Relaxed point defects in Sc2N (P-3m1)

Each is one defect in a periodic cell, named by the atoms that it adds and removes. Nearby atoms may have rearranged, and its site needn't be the most stable one. Unless it was free, the lattice is the bulk crystal's, which may come from another functional.

One N vacancy (N17Sc36, net moment 1.2 μB), relaxed in r2SCAN:
53
Lattice="4.8315 -8.3684 0 -9.663 0 0 -14.4945 8.3684 -10.7643" pbc="T T T"
N -14.495 2.789 -10.758
Sc -11.328 -0.961 -9.503
Sc -7.998 -0.961 -9.503
Sc -14.495 -0.932 -9.547
Sc -16.114 1.854 -9.54
Sc -12.875 1.854 -9.54
Sc -9.663 1.923 -9.503
Sc -17.718 4.65 -9.547
Sc -14.495 4.66 -9.54
Sc -11.272 4.65 -9.547
Sc -12.88 -1.857 -6.602
Sc -9.663 -1.859 -6.608
Sc -6.446 -1.857 -6.602
Sc -14.495 0.929 -6.608
Sc -11.273 0.93 -6.608
Sc -8.053 0.93 -6.608
Sc -16.105 3.72 -6.608
Sc -12.884 3.72 -6.608
Sc -9.663 3.714 -6.602
N -11.274 -2.791 -5.382
N -8.052 -2.791 -5.382
N -4.832 -2.789 -5.388
N -12.885 0 -5.382
N -9.663 0 -5.382
N -6.441 0 -5.382
N -14.495 2.789 -5.376
N -11.274 2.791 -5.382
N -8.052 2.791 -5.382
Sc -9.663 -3.714 -4.162
Sc -6.442 -3.72 -4.157
Sc -3.221 -3.72 -4.157
Sc -11.273 -0.93 -4.157
Sc -8.053 -0.93 -4.157
Sc -4.832 -0.929 -4.157
Sc -12.88 1.857 -4.162
Sc -9.663 1.859 -4.157
Sc -6.446 1.857 -4.162
Sc -9.663 -1.923 -1.261
Sc -11.328 0.961 -1.261
Sc -7.998 0.961 -1.261
Sc -8.055 -4.65 -1.217
Sc -4.832 -4.66 -1.224
Sc -1.609 -4.65 -1.217
Sc -6.451 -1.854 -1.224
Sc -3.212 -1.854 -1.224
Sc -4.832 0.932 -1.217
N -3.217 -5.573 0
N 3.217 -5.573 0
N -4.832 -2.789 -0.007
N -1.614 -2.796 0
N 1.614 -2.796 0
N -6.435 0 0
N -3.228 0 0
